Relaxed point defects in SiSe (Cmc21)

Each is one defect in a periodic cell, named by the atoms that it adds and removes. Nearby atoms may have rearranged, and its site needn't be the most stable one. Unless it was free, the lattice is the bulk crystal's, which may come from another functional.

Se in place of one Si atom (Se49Si47, charge -1, atomic moments summing to 0.6 μB), loosely relaxed in r2SCAN+rVV10:
96
Lattice="-5.2517 -7.9671 0 5.2517 -7.9671 0 0 0 27.962" pbc="T T T"
Si -0.033 -15.633 2.048
Si -1.767 -7.696 2.097
Si 1.721 -7.71 2.132
Se -0.003 -11.037 2.484
Se 1.728 -3.1 2.531
Se 3.474 -6.321 2.725
Se -1.757 -3.184 2.683
Se -3.525 -6.356 2.768
Se -0.028 -6.391 2.864
Si -1.766 -9.768 3.266
Si 1.75 -9.781 3.313
Si -0.021 -1.778 3.265
Si -1.756 -9.477 5.638
Si -0.003 -1.496 5.626
Si 1.738 -9.485 5.667
Se -0.001 -12.789 5.973
Se -1.755 -4.872 6.034
Se 1.743 -4.842 5.995
Se -3.501 -8.065 6.187
Se -0.01 -8.078 6.214
Se 3.49 -8.057 6.159
Si 1.754 -11.553 6.847
Si -1.758 -11.543 6.825
Si -0.009 -3.57 6.822
Si -1.753 -11.915 9.234
Si 1.745 -11.921 9.249
Si -0.002 -3.941 9.234
Se -3.504 -8.702 9.647
Se 3.494 -8.71 9.634
Se -0.008 -13.35 9.735
Se -0.004 -8.698 9.659
Se 1.746 -5.373 9.733
Se -1.748 -5.368 9.755
Si -1.755 -9.937 10.511
Si 1.746 -9.938 10.513
Si -0.005 -1.966 10.51
Si -1.758 -10.181 12.86
Si 1.747 -10.181 12.861
Si -0.007 -2.21 12.861
Se -3.508 -6.879 13.057
Se -0.008 -6.881 13.057
Se 3.495 -6.88 13.054
Se -0.006 -11.61 13.344
Se 1.743 -3.644 13.345
Se -1.755 -3.642 13.351
Si -1.759 -8.082 13.976
Si 1.745 -8.082 13.971
Si -0.006 -0.112 13.977
Si -1.76 -8.281 16.332
Si 1.743 -8.282 16.325
Si -0.007 -0.307 16.334
Se -1.752 -12.991 16.508
Se 1.744 -12.991 16.503
Se -0.011 -5.043 16.477
Se 3.494 -9.734 16.747
Se -3.509 -9.733 16.76
Se -0.008 -9.728 16.767
Si -0.002 -14.157 17.479
Si -1.76 -6.194 17.466
Si 1.742 -6.192 17.454
Si 0.007 -14.396 19.828
Si -1.753 -6.421 19.821
Si 1.742 -6.418 19.805
Se 0.001 -3.222 19.821
Se -1.691 -11.229 19.971
Se 1.704 -11.217 19.976
Se -3.491 -7.924 20.127
Se -0.002 -7.91 20.126
Se 3.489 -7.925 20.053
Si -1.726 -4.313 20.929
Si 1.734 -4.313 20.925
Si 0.01 -12.374 21.096
Se 3.539 -6.373 23.051
Si 1.682 -3.638 23.246
Se -3.608 -6.467 23.339
Si -1.67 -3.671 23.257
Si 0.025 -12.173 23.504
Se 0.016 -7.099 23.535
Se -0.004 -2.117 23.593
Se -1.679 -10.418 23.686
Se 1.706 -10.445 23.75
Si -1.707 -5.772 24.277
Si 1.725 -5.747 24.253
Se 4.518 -7.207 25.688
Si -0.057 -12.982 25.765
Si 1.994 -5.885 26.595
Si -1.745 -5.798 26.614
Se -0.006 -9.203 26.959
Se -3.481 -9.357 27.108
Se 1.625 -12.649 27.333
Se -1.717 -12.285 27.282
Se 3.394 -9.632 27.441
Se 0.086 -4.647 27.403
Si 1.797 -7.991 27.748
Si -1.782 -7.924 27.685
Si -0.089 -0.176 27.688
